Relaxed structures from a DFT study of the reaction O-H* + Zr(NEtMe)4 → O-Zr(NEtMe)3* + HNEtMe (first ligand exchange) on α-cristobalite SiO2(101) with 4.9 single silanols per nm²

They can include metastable forms and reference structures, such as a clean host or a free molecule. Learned potentials proposed many of the starting structures, and made any amorphous part.

A slab (C9H39N3O64Si32Zr), relaxed in r2SCAN+rVV10 with the first 40 atoms held:
148
Lattice="12.8567 0 0 -2.0524 12.6918 0 0 0 30" pbc="T T F"
H 7.08 2.814 6
H 3.353 5.987 6
H -0.375 9.16 6
H 8.755 12.333 6
H 1.73 0.184 6.474
H 10.859 3.357 6.474
H 7.132 6.53 6.474
H 3.405 9.703 6.474
O 5.86 1.102 7.332
O 2.133 4.275 7.332
O 11.262 7.448 7.332
O 7.535 10.621 7.332
Si 6.589 2.542 7.355
Si 2.862 5.715 7.355
Si -0.866 8.888 7.355
Si 8.264 12.061 7.355
Si 2.254 0.295 7.843
O 9.267 0.518 7.774
Si 11.383 3.467 7.843
O 5.539 3.691 7.774
Si 7.656 6.64 7.843
O 1.812 6.864 7.774
Si 3.929 9.813 7.843
O 10.941 10.037 7.774
O 0 2.816 7.898
O 9.129 5.989 7.898
O 5.402 9.162 7.898
O 1.675 12.335 7.898
Si 5.232 0.017 8.345
O 2.383 1.84 8.29
Si 1.505 3.19 8.345
O 11.512 5.013 8.29
Si 10.634 6.363 8.345
O 7.785 8.186 8.29
Si 6.907 9.536 8.345
O 4.058 11.358 8.29
O 7.806 2.577 8.414
O 4.078 5.75 8.414
O 0.351 8.923 8.414
O 9.481 12.096 8.414
Si 9.107 1.72 8.851
O 10.407 2.676 8.864
Si 5.379 4.893 8.851
O 6.68 5.85 8.863
Si 1.65 8.063 8.851
O 2.952 9.02 8.863
Si 10.781 11.238 8.853
O -0.776 12.195 8.863
O 5.22 0.682 9.814
O 1.529 3.817 9.831
O 10.658 7.001 9.825
O 6.915 10.18 9.827
O 1.462 7.457 10.336
O 10.583 10.664 10.349
O 8.928 1.144 10.353
O 5.202 4.32 10.351
O 9.21 5.325 11.236
O 5.475 8.506 11.24
O 1.729 11.7 11.214
Si 4.548 0.431 11.258
O 0.082 2.15 11.256
Si 0.867 3.569 11.277
Si 9.99 6.745 11.265
Si 6.263 9.918 11.275
O -0.156 4.78 11.602
O 8.962 7.942 11.604
O 3.556 1.637 11.655
O 5.237 11.109 11.653
Si 9.411 1.351 11.885
Si 5.674 4.534 11.885
Si 1.939 7.688 11.867
Si 11.084 10.848 11.88
O 10.876 0.735 12.146
O 7.143 3.914 12.144
O 3.409 7.068 12.124
O -0.305 10.228 12.095
O 2.068 9.255 12.2
O 5.756 0.455 12.341
O 9.52 2.913 12.274
O 5.805 6.1 12.26
O -1.663 12.411 12.28
Si 12.427 1.104 12.391
O 2.007 3.592 12.419
Si 8.69 4.293 12.379
O 11.148 6.766 12.394
Si 4.949 7.463 12.373
O 7.429 9.938 12.395
Si 1.243 10.64 12.359
Si -0.379 5.909 12.743
Si 8.75 9.072 12.747
Si 5.01 12.292 12.724
O 8.351 0.565 12.827
Si 3.348 2.766 12.815
O 4.618 3.774 12.834
O 0.887 6.912 12.826
O 10.026 10.058 12.822
O 8.918 4.98 13.842
O 5.15 8.148 13.841
O 1.542 11.283 13.783
O -0.213 1.777 13.86
H 0.687 1.74 14.214
H 6.151 1.846 14.181
H 9.826 4.944 14.172
O -0.725 5.198 14.169
H 6.056 8.149 14.179
O 8.406 8.361 14.173
O 4.629 11.673 14.201
O 3.061 2.127 14.261
H -0.311 4.347 14.348
H 8.763 7.479 14.323
H 4.911 10.777 14.427
H 3.788 1.779 14.881
H 1.78 0.007 15.079
H -1.077 10.342 15.117
C 6.134 1.94 15.265
H 10.449 11.496 15.279
H 5.986 3.006 15.482
Zr 2.442 11.799 15.503
H 7.124 1.658 15.65
N 5.066 1.13 15.848
C -1.516 11.1 15.77
H 6.248 10.106 15.902
H 1.986 9.001 16.034
C -0.51 12.215 16.033
H 3.595 8.285 16.084
N 3.497 10.371 16.521
C 2.947 9.028 16.562
N 0.737 11.765 16.639
H 1.08 0.297 16.668
H 11.023 10.613 16.693
H 4.068 3.46 16.914
H 5.719 8.721 16.868
C 5.912 9.794 16.895
H 2.85 2.204 17.154
C 4.878 1.48 17.269
C 4.675 10.571 17.344
H 4.913 11.643 17.353
C 3.827 2.56 17.485
H 2.756 8.707 17.597
H 6.742 9.967 17.583
H 5.843 1.801 17.686
H 4.585 0.592 17.843
C 0.59 11.362 18.019
H -0.106 10.523 18.145
H 4.448 10.295 18.388
H 1.554 11.049 18.425
H 3.756 2.834 18.54
H 0.215 12.192 18.64

A slab (C9H39N3O64Si32Zr), relaxed in r2SCAN+rVV10 with the first 40 atoms held:
148
Lattice="12.8567 0 0 -2.0524 12.6918 0 0 0 30" pbc="T T F"
H 7.08 2.814 6
H 3.353 5.987 6
H -0.375 9.16 6
H 8.755 12.333 6
H 1.73 0.184 6.474
H 10.859 3.357 6.474
H 7.132 6.53 6.474
H 3.405 9.703 6.474
O 5.86 1.102 7.332
O 2.133 4.275 7.332
O 11.262 7.448 7.332
O 7.535 10.621 7.332
Si 6.589 2.542 7.355
Si 2.862 5.715 7.355
Si -0.866 8.888 7.355
Si 8.264 12.061 7.355
Si 2.254 0.294 7.843
O 9.266 0.518 7.774
Si 11.383 3.467 7.843
O 5.539 3.691 7.774
Si 7.656 6.64 7.843
O 1.812 6.864 7.774
Si 3.929 9.813 7.843
O 10.942 10.037 7.774
O 0 2.816 7.898
O 9.129 5.989 7.898
O 5.402 9.162 7.898
O 1.675 12.335 7.898
Si 5.232 0.017 8.345
O 2.383 1.84 8.29
Si 1.505 3.19 8.345
O 11.512 5.013 8.29
Si 10.634 6.363 8.345
O 7.785 8.186 8.29
Si 6.907 9.536 8.345
O 4.058 11.358 8.29
O 7.806 2.577 8.414
O 4.078 5.75 8.414
O 0.351 8.923 8.414
O 9.48 12.096 8.414
Si 9.107 1.72 8.852
O 10.407 2.677 8.865
Si 5.379 4.891 8.852
O 6.679 5.85 8.863
Si 1.652 8.062 8.851
O 2.952 9.022 8.863
Si 10.78 11.238 8.854
O -0.777 12.195 8.863
O 5.221 0.69 9.811
O 1.521 3.833 9.822
O 10.653 7.001 9.826
O 6.911 10.187 9.825
O 5.204 4.305 10.347
O 1.48 7.451 10.337
O 8.935 1.141 10.355
O 10.582 10.665 10.351
O 1.701 11.735 11.206
Si 4.532 0.458 11.251
O 0.053 2.192 11.254
Si 0.847 3.606 11.264
O 9.177 5.364 11.257
Si 9.978 6.773 11.267
O 5.463 8.533 11.25
Si 6.255 9.942 11.274
O 3.547 1.674 11.634
O -0.169 4.825 11.581
O 8.971 7.992 11.594
O 5.234 11.139 11.65
Si 9.407 1.369 11.888
Si 5.663 4.536 11.882
Si 1.94 7.713 11.869
Si 11.08 10.877 11.881
O -0.314 10.254 12.113
O 10.87 0.761 12.178
O 7.129 3.92 12.168
O 5.798 6.109 12.22
O 3.407 7.107 12.174
O 2.059 9.288 12.162
O -1.664 12.446 12.247
O 5.735 0.471 12.341
O 9.513 2.937 12.251
Si 12.426 1.136 12.392
O 1.992 3.639 12.399
Si 8.676 4.309 12.387
O 11.132 6.792 12.402
Si 4.961 7.477 12.38
O 7.423 9.971 12.394
Si 1.236 10.67 12.354
Si -0.387 5.941 12.736
Si 8.75 9.113 12.743
Si 4.995 12.32 12.721
O 8.335 0.594 12.831
Si 3.32 2.793 12.8
O 4.597 3.795 12.837
O 0.874 6.949 12.824
O 10.02 10.106 12.838
O 1.56 11.307 13.775
O -0.178 1.799 13.859
O 8.918 4.969 13.86
O 5.228 8.125 13.852
H 6.152 8.125 14.14
H 0.74 1.796 14.171
O 2.989 2.147 14.231
H 9.835 4.95 14.169
O -0.722 5.216 14.158
O 8.395 8.391 14.163
O 4.598 11.705 14.201
H 6.117 1.692 14.301
H -0.299 4.369 14.332
H 8.799 7.535 14.339
H 5.066 10.934 14.541
H 2.884 8.833 14.613
H 3.701 1.723 14.842
H -0.305 12.588 15.017
C 5.975 1.939 15.353
H 5.697 3.003 15.365
Zr 2.414 11.762 15.536
H 2.376 7.46 15.585
C 2.471 8.546 15.583
H 8.058 2.405 15.651
H 1.465 8.969 15.674
N 4.842 1.158 15.88
H -1.313 11.467 15.921
H 7.644 0.731 16.034
C -0.519 12.217 16.021
C 7.294 1.763 16.096
H 1.129 0.363 16.61
H 4.364 8.55 16.602
N 0.688 11.676 16.625
C 3.375 9.023 16.705
N 3.505 10.468 16.7
H 4.134 2.822 16.983
C 4.362 1.757 17.13
H 7.206 2.036 17.149
H 3.455 1.254 17.464
H 0.022 9.134 17.514
H 5.397 10.607 17.65
H 2.974 8.692 17.678
H -1.41 10.146 17.722
C 4.361 10.962 17.758
H 4.389 12.056 17.76
H 5.098 1.691 17.942
C 0.485 11.199 17.981
C -0.401 9.959 18.09
H 1.464 10.975 18.414
H 0.045 12.005 18.593
H 4.009 10.638 18.749
H -0.481 9.643 19.132

A slab (C9H39N3O64Si32Zr), relaxed in r2SCAN+rVV10 with the first 40 atoms held:
148
Lattice="12.8567 0 0 -2.0524 12.6918 0 0 0 30" pbc="T T F"
H 7.08 2.814 6
H 3.353 5.987 6
H -0.375 9.16 6
H 8.755 12.333 6
H 1.73 0.184 6.474
H 10.859 3.357 6.474
H 7.132 6.53 6.474
H 3.405 9.703 6.474
O 5.86 1.102 7.332
O 2.133 4.275 7.332
O 11.262 7.448 7.332
O 7.535 10.621 7.332
Si 6.589 2.542 7.355
Si 2.862 5.715 7.355
Si -0.866 8.888 7.355
Si 8.264 12.061 7.355
Si 2.254 0.294 7.843
O 9.266 0.518 7.774
Si 11.383 3.467 7.843
O 5.539 3.691 7.774
Si 7.656 6.64 7.843
O 1.812 6.864 7.774
Si 3.929 9.813 7.843
O 10.942 10.037 7.774
O 0 2.816 7.898
O 9.129 5.989 7.898
O 5.402 9.162 7.898
O 1.675 12.335 7.898
Si 5.232 0.017 8.345
O 2.383 1.84 8.29
Si 1.505 3.19 8.345
O 11.512 5.013 8.29
Si 10.634 6.363 8.345
O 7.785 8.186 8.29
Si 6.907 9.536 8.345
O 4.058 11.358 8.29
O 7.806 2.577 8.414
O 4.078 5.75 8.414
O 0.351 8.923 8.414
O 9.48 12.096 8.414
Si 9.106 1.719 8.857
O 10.407 2.677 8.863
Si 5.377 4.889 8.852
O 6.678 5.848 8.864
Si 1.65 8.065 8.85
O 2.954 9.017 8.865
Si 10.781 11.238 8.854
O -0.776 12.196 8.864
O 5.242 0.697 9.802
O 1.527 3.84 9.819
O 10.661 7.002 9.826
O 6.905 10.174 9.829
O 5.187 4.299 10.345
O 1.451 7.485 10.347
O 8.937 1.155 10.364
O 10.596 10.664 10.354
Si 4.575 0.448 11.246
O 0.061 2.189 11.241
O 9.177 5.364 11.243
O 1.763 11.709 11.194
Si 0.855 3.601 11.258
Si 9.981 6.771 11.264
O 5.468 8.548 11.301
Si 6.255 9.966 11.291
O 3.543 1.643 11.593
O -0.157 4.82 11.584
O 8.976 7.989 11.594
O 5.252 11.179 11.636
Si 9.396 1.377 11.904
Si 5.65 4.518 11.881
Si 1.925 7.716 11.877
Si 11.09 10.883 11.883
O 7.125 3.919 12.149
O 3.388 7.086 12.137
O -0.292 10.287 12.128
O 10.868 0.78 12.183
O 5.768 6.091 12.223
O 5.764 0.515 12.336
O 9.514 2.95 12.266
O 2.048 9.274 12.257
O -1.672 12.451 12.252
Si 12.423 1.144 12.386
O 2.007 3.627 12.389
Si 8.666 4.317 12.376
O 11.134 6.778 12.404
Si 4.936 7.462 12.382
O 7.445 9.983 12.39
Si 1.263 10.7 12.375
Si -0.388 5.928 12.74
Si 8.758 9.112 12.743
Si 3.32 2.75 12.758
O 4.603 3.742 12.84
O 0.866 6.95 12.846
O 10.043 10.093 12.842
Si 5 12.318 12.769
O 8.34 0.61 12.856
O -0.154 1.822 13.846
O 8.884 5.009 13.842
O 1.604 11.352 13.784
O 5.12 8.057 13.887
H 0.776 1.805 14.124
O 2.936 2.062 14.169
H 9.79 4.972 14.176
O -0.7 5.19 14.163
H 8.691 7.455 14.243
H 6.027 8.239 14.167
O 8.429 8.379 14.164
O 4.648 11.656 14.19
H -0.366 4.291 14.267
H 3.53 1.408 14.626
H 1.394 9.216 14.763
H 6.005 1.725 14.901
H -0.915 9.788 15.1
Zr 3.034 11.448 15.322
H 3.424 8.112 15.412
H -0.22 11.336 15.552
N 1.781 9.409 15.684
H 5.508 9.944 15.79
C 5.519 1.76 15.882
H 4.974 2.714 15.911
C -0.516 10.361 15.941
N 4.538 0.662 15.953
H 1.965 7.329 16.067
C 2.578 8.236 16.088
C 0.634 9.621 16.601
H 2.873 1.704 16.745
H -1.323 10.504 16.659
H 7.187 0.828 16.895
H 7.245 2.599 16.865
C 5.294 10.077 16.852
C 3.539 0.867 16.992
C 6.585 1.735 16.97
H 0.284 8.645 16.958
N 4.087 10.867 17.031
H 2.956 8.397 17.095
H 0.856 12.67 17.105
H 5.243 9.075 17.302
H 6.162 10.591 17.294
H 1.009 10.157 17.481
H 3.986 1.072 17.972
H 6.145 1.77 17.969
C 3.872 11.238 18.416
H 3.033 11.939 18.466
H 4.753 11.792 18.784
H 2.685 9.549 19.109
H 4.419 9.364 19.39
C 3.598 10.083 19.379
H 3.478 10.46 20.397
